Relaxed structures from a DFT study of SiH2 adsorbed on hydroxylated α-Al2O3(0001), with 15.3 bridging OH per nm²

They can include metastable forms and reference structures, such as a clean host or a free molecule. Learned potentials proposed many of the starting structures, and made any amorphous part.

The free adsorbate (2 H and 1 Si atoms), relaxed in r2SCAN+rVV10:
3
pbc="F F F"
Si 0.22 0.637 0.232
H -1.014 -0.221 0.474
H 0.794 -0.417 -0.705

A slab (49 Al, 23 H, 84 O and 1 Si atoms), relaxed in r2SCAN+rVV10 with the first 35 atoms held:
157
Lattice="12.5758 0 0 -6.2879 10.891 0 0 0 24" pbc="T T F"
Al 0.001 0 5
Al 8.085 1.556 5
Al 3.594 3.112 5
Al -0.897 4.668 5
Al 7.187 6.224 5
Al 2.696 7.78 5
Al -1.796 9.335 5
O 11.002 0.59 5.137
O 1.299 1.069 5.137
O 3.871 1.453 5.137
O 6.511 2.146 5.137
O 9.383 2.625 5.137
O -0.621 3.009 5.137
O 2.019 3.702 5.137
O 4.892 4.181 5.137
O 7.464 4.565 5.137
O -2.472 5.258 5.137
O 0.401 5.737 5.137
O 2.972 6.121 5.137
O 5.612 6.814 5.137
O -4.091 7.293 5.137
O -1.519 7.677 5.137
O 1.121 8.369 5.137
O 3.994 8.848 5.137
O 6.565 9.233 5.137
O -3.37 9.925 5.137
O -0.498 10.404 5.137
O 2.074 10.789 5.137
Al 5.391 1.038 6.002
Al 0.899 2.594 6.002
Al 8.984 4.149 6.002
Al 4.492 5.705 6.002
Al 0.001 7.261 6.002
Al -4.49 8.817 6.002
Al 3.594 10.373 6.002
Al 2.694 0.52 6.279
Al 10.779 2.075 6.28
Al 6.289 3.632 6.282
Al 1.798 5.187 6.281
Al -2.695 6.741 6.282
Al 5.39 8.298 6.282
Al 0.901 9.854 6.28
O 4.276 0.064 7.281
O 6.787 0.556 7.28
O 9.596 0.932 7.278
O -0.219 1.622 7.275
O 2.299 2.115 7.278
O 5.103 2.486 7.281
O 7.868 3.177 7.279
O 10.381 3.671 7.277
O 0.614 4.045 7.278
O 3.378 4.733 7.28
O 5.891 5.225 7.28
O 8.699 5.602 7.279
O -1.114 6.289 7.28
O 1.4 6.782 7.278
O 4.209 7.155 7.279
O 6.972 7.845 7.282
O -3.092 8.343 7.283
O -0.281 8.713 7.279
O 2.479 9.399 7.28
O 4.992 9.893 7.276
O -4.771 10.268 7.283
Al 12.57 -0.001 8.149
Al -1.79 9.335 8.137
Al 8.086 1.555 8.151
Al 3.592 3.114 8.155
Al -0.901 4.667 8.152
Al 7.188 6.223 8.155
Al 2.7 7.776 8.154
Al 5.392 1.04 8.607
Al 0.89 2.604 8.604
Al 8.979 4.149 8.613
Al 4.492 5.702 8.616
Al 0.005 7.255 8.61
Al -4.493 8.819 8.616
Al 3.589 10.371 8.614
O 1.095 0.966 9.442
O 8.356 0.118 9.464
O 11.183 0.473 9.467
O 3.868 1.655 9.473
O 6.698 2.036 9.459
O 9.198 2.517 9.464
O -0.626 3.233 9.46
O 2.208 3.586 9.462
O 4.705 4.066 9.467
O 7.464 4.79 9.466
O -2.289 5.144 9.467
O 0.216 5.628 9.465
O 2.973 6.341 9.464
O 5.799 6.701 9.468
O 8.303 7.191 9.47
O -1.526 7.893 9.452
O 1.307 8.255 9.465
O 3.81 8.741 9.467
O 6.565 9.456 9.464
O -3.172 9.828 9.489
O -0.691 10.3 9.479
Al 2.648 0.538 10.342
Al 10.779 2.069 10.389
Al 6.294 3.63 10.395
Al 1.802 5.18 10.391
Al -2.697 6.73 10.396
Al 5.393 8.296 10.395
Al 0.914 9.845 10.399
Al 12.555 0.016 10.728
Al 8.065 1.575 10.721
Al 3.58 3.127 10.738
Al -0.918 4.684 10.724
Al 7.164 6.243 10.73
Al 2.678 7.796 10.727
Al -1.793 9.306 10.688
O -4.741 10.455 11.547
O 6.905 0.453 11.577
H 4.998 0.567 11.578
O 9.601 1.093 11.564
O -0.424 1.542 11.617
O 2.444 1.982 11.56
H 0.321 2.166 11.636
O 5.125 2.647 11.55
O 7.664 3.092 11.627
O -2.05 3.554 11.604
O 0.622 4.205 11.567
O 3.168 4.646 11.629
O 6.034 5.111 11.602
O 8.707 5.776 11.574
O -1.322 6.208 11.622
O 1.547 6.664 11.604
O 4.218 7.323 11.57
O 6.766 7.766 11.628
O -2.934 8.241 11.609
O -0.264 8.866 11.551
O 2.274 9.32 11.624
O 5.151 9.778 11.616
H 8.419 3.704 11.66
H 3.924 5.256 11.663
H -0.568 6.82 11.653
H 7.516 8.383 11.659
H 3.02 9.941 11.66
O -2.084 10.882 11.714
H -1.681 3.278 12.446
H 1.914 6.395 12.449
H 7.147 0.23 12.479
H 9.77 1.318 12.479
H 2.567 1.745 12.492
H 5.303 2.744 12.486
H 0.791 4.448 12.477
H 6.375 4.828 12.453
H 8.874 6.016 12.485
H 4.387 7.568 12.479
H -2.574 7.989 12.463
H -0.156 9.068 12.483
H 5.531 9.508 12.455
H -4.557 10.675 12.478
Si -2.405 10.889 13.556
H 5.115 0.843 13.868
H -1.711 9.56 13.851

A slab (49 Al, 23 H, 84 O and 1 Si atoms), relaxed in r2SCAN+rVV10 with the first 35 atoms held:
157
Lattice="12.5758 0 0 -6.2879 10.891 0 0 0 24" pbc="T T F"
Al 0.001 0 5
Al 8.085 1.556 5
Al 3.594 3.112 5
Al -0.897 4.668 5
Al 7.187 6.224 5
Al 2.696 7.78 5
Al -1.796 9.335 5
O 11.002 0.59 5.137
O 1.299 1.069 5.137
O 3.871 1.453 5.137
O 6.511 2.146 5.137
O 9.383 2.625 5.137
O -0.621 3.009 5.137
O 2.019 3.702 5.137
O 4.892 4.181 5.137
O 7.464 4.565 5.137
O -2.472 5.258 5.137
O 0.401 5.737 5.137
O 2.972 6.121 5.137
O 5.612 6.814 5.137
O -4.091 7.293 5.137
O -1.519 7.677 5.137
O 1.121 8.369 5.137
O 3.994 8.848 5.137
O 6.565 9.233 5.137
O -3.37 9.925 5.137
O -0.498 10.404 5.137
O 2.074 10.789 5.137
Al 5.391 1.038 6.002
Al 0.899 2.594 6.002
Al 8.984 4.149 6.002
Al 4.492 5.705 6.002
Al 0.001 7.261 6.002
Al -4.49 8.817 6.002
Al 3.594 10.373 6.002
Al 2.694 0.52 6.279
Al 10.779 2.075 6.28
Al 6.289 3.632 6.282
Al 1.798 5.187 6.281
Al -2.695 6.741 6.282
Al 5.39 8.298 6.282
Al 0.901 9.854 6.28
O 4.276 0.065 7.281
O 6.787 0.557 7.28
O 9.596 0.932 7.278
O -0.219 1.622 7.275
O 2.299 2.115 7.278
O 5.104 2.486 7.281
O 7.869 3.177 7.279
O 10.381 3.671 7.277
O 0.614 4.045 7.278
O 3.378 4.733 7.28
O 5.891 5.226 7.28
O 8.7 5.602 7.279
O -1.114 6.29 7.28
O 1.4 6.782 7.278
O 4.209 7.155 7.279
O 6.973 7.845 7.282
O -3.092 8.343 7.283
O -0.281 8.713 7.279
O 2.479 9.399 7.281
O 4.992 9.893 7.276
O -4.771 10.268 7.283
Al 12.57 0 8.149
Al -1.79 9.335 8.137
Al 8.087 1.555 8.152
Al 3.592 3.114 8.155
Al -0.9 4.667 8.153
Al 7.188 6.223 8.155
Al 2.7 7.776 8.154
Al 5.393 1.04 8.608
Al 0.89 2.604 8.605
Al 8.98 4.149 8.613
Al 4.492 5.703 8.616
Al 0.005 7.255 8.611
Al -4.493 8.819 8.617
Al 3.589 10.371 8.615
O 1.095 0.966 9.442
O 8.357 0.119 9.465
O 11.183 0.473 9.467
O 3.87 1.656 9.473
O 6.698 2.036 9.46
O 9.198 2.517 9.464
O -0.625 3.233 9.461
O 2.208 3.586 9.462
O 4.706 4.066 9.468
O 7.464 4.79 9.466
O -2.289 5.144 9.467
O 0.216 5.628 9.465
O 2.973 6.341 9.464
O 5.799 6.701 9.469
O 8.303 7.191 9.47
O -1.526 7.893 9.452
O 1.307 8.255 9.466
O 3.81 8.741 9.467
O 6.566 9.457 9.464
O -3.172 9.83 9.489
O -0.69 10.3 9.479
Al 2.648 0.54 10.341
Al 10.78 2.07 10.39
Al 6.294 3.629 10.395
Al 1.802 5.181 10.391
Al -2.697 6.73 10.397
Al 5.393 8.296 10.395
Al 0.914 9.845 10.4
Al 12.555 0.015 10.728
Al 8.066 1.576 10.721
Al 3.579 3.127 10.737
Al -0.918 4.684 10.724
Al 7.164 6.243 10.73
Al 2.678 7.797 10.727
Al -1.794 9.307 10.69
O 6.906 0.453 11.577
H 4.998 0.57 11.58
O 9.601 1.093 11.565
O -0.423 1.542 11.617
O 2.444 1.983 11.56
H 0.323 2.165 11.636
O 5.124 2.647 11.554
O 7.663 3.092 11.627
O -2.049 3.553 11.604
O 0.623 4.206 11.567
O 3.168 4.646 11.63
O 6.034 5.111 11.603
O 8.707 5.774 11.574
O -1.322 6.207 11.622
O 1.548 6.664 11.605
O 4.218 7.323 11.57
O 6.766 7.766 11.628
O -2.936 8.241 11.606
O -0.265 8.867 11.553
O 2.274 9.321 11.624
O 5.151 9.778 11.616
O -4.74 10.456 11.55
H 8.418 3.704 11.66
H 3.923 5.258 11.663
H -0.568 6.82 11.654
H 7.517 8.381 11.658
H 3.02 9.942 11.661
O -2.084 10.882 11.714
H -1.679 3.278 12.446
H 1.917 6.393 12.449
H 7.147 0.233 12.48
H 9.768 1.321 12.479
H 2.574 1.742 12.491
H 5.299 2.769 12.487
H 0.791 4.449 12.477
H 6.379 4.83 12.453
H 8.876 6.015 12.484
H 4.385 7.569 12.48
H -2.583 7.999 12.467
H -0.157 9.07 12.485
H 5.531 9.507 12.455
H -4.563 10.687 12.479
Si 3.886 0.003 13.556
H -1.765 9.536 13.845
H 5.153 0.789 13.872
